Relaxed surfaces of InS (Pnnm)

Miller indices refer to the conventional cell with roughly a = 4.4 Å, b = 10.6 Å, c = 3.9 Å. A slab's termination, or an adsorbate's site, needn't be the most stable one. Unless it was free, the lattice is the bulk crystal's, which may come from another functional.

A (100) slab (12 In and 12 S atoms), relaxed in r2SCAN+rVV10 with the first 12 atoms held:
24
Lattice="3.9551 0 0 0 10.7193 0 0 0 29.7929" pbc="T T F"
S 1.978 1.64 11.636
In 1.978 6.639 12.091
In 0 1.28 13.236
S 0 6.999 13.691
S 0 3.72 13.869
In 0 9.44 14.324
In 1.978 4.08 15.468
S 1.978 9.08 15.924
S 1.978 1.64 16.102
In 1.978 6.639 16.557
In 0 1.28 17.701
S 0 6.999 18.157
S 1.978 1.415 6.757
In 0 1.676 8.097
S 0 3.921 9.307
In 0 10.193 9.988
In 1.978 4.096 10.851
S 1.978 8.923 11.072
S 0 3.563 18.721
In 0 9.456 18.942
In 1.978 4.833 19.805
S 1.978 9.281 20.486
In 1.978 7.036 21.696
S 0 6.775 23.036

A (110) slab (12 In and 12 S atoms), relaxed in r2SCAN+rVV10 with the first 8 atoms held:
24
Lattice="3.9551 0 0 0 11.6124 0 0 0 27.8044" pbc="T T F"
S 1.978 2.746 12.389
S 0 8.621 12.554
In 0 6.125 12.907
In 1.978 0.737 13.913
In 1.978 9.568 13.892
In 0 4.181 14.897
S 0 1.685 15.251
S 1.978 7.559 15.415
S 1.978 3.453 6.942
S 0 6.704 8.145
In 0 4.067 8.177
In 1.978 7.446 9.451
In 1.978 10.172 10.169
S 0 0.034 10.64
In 0 2.741 10.691
S 1.978 5.785 11.323
S 1.978 4.52 16.481
In 0 7.564 17.113
S 0 10.271 17.165
In 1.978 0.134 17.635
In 1.978 2.859 18.354
In 0 6.238 19.627
S 0 3.602 19.659
S 1.978 6.853 20.862

A (130) slab (16 In and 16 S atoms), relaxed in r2SCAN+rVV10 with the first 10 atoms held:
32
Lattice="3.9551 0 0 0 17.1583 0 0 0 25.6182" pbc="T T F"
In 0 10.087 11.358
In 0 14.323 11.47
In 1.978 6.594 12.15
S 1.978 11.111 12.639
S 0 2.671 12.75
S 0 8.068 12.868
S 1.978 16.786 12.979
In 1.978 4.145 13.468
In 0 13.574 14.149
In 0 0.652 14.26
S 0 14.348 6.687
S 1.978 10.879 7.257
In 1.978 13.46 7.715
In 0 7.025 8.171
S 0 4.278 8.462
In 0 10.057 8.541
In 1.978 3.088 9.374
S 1.978 7.188 9.818
S 0 16.398 9.919
S 1.978 13.251 10.247
In 1.978 0.59 10.671
In 1.978 10.149 14.948
S 1.978 14.646 15.371
S 0 11.499 15.699
S 1.978 3.552 15.8
In 1.978 7.651 16.244
In 0 0.682 17.077
S 0 6.461 17.156
In 0 3.714 17.447
In 1.978 14.438 17.904
S 1.978 17.018 18.361
S 0 13.55 18.931
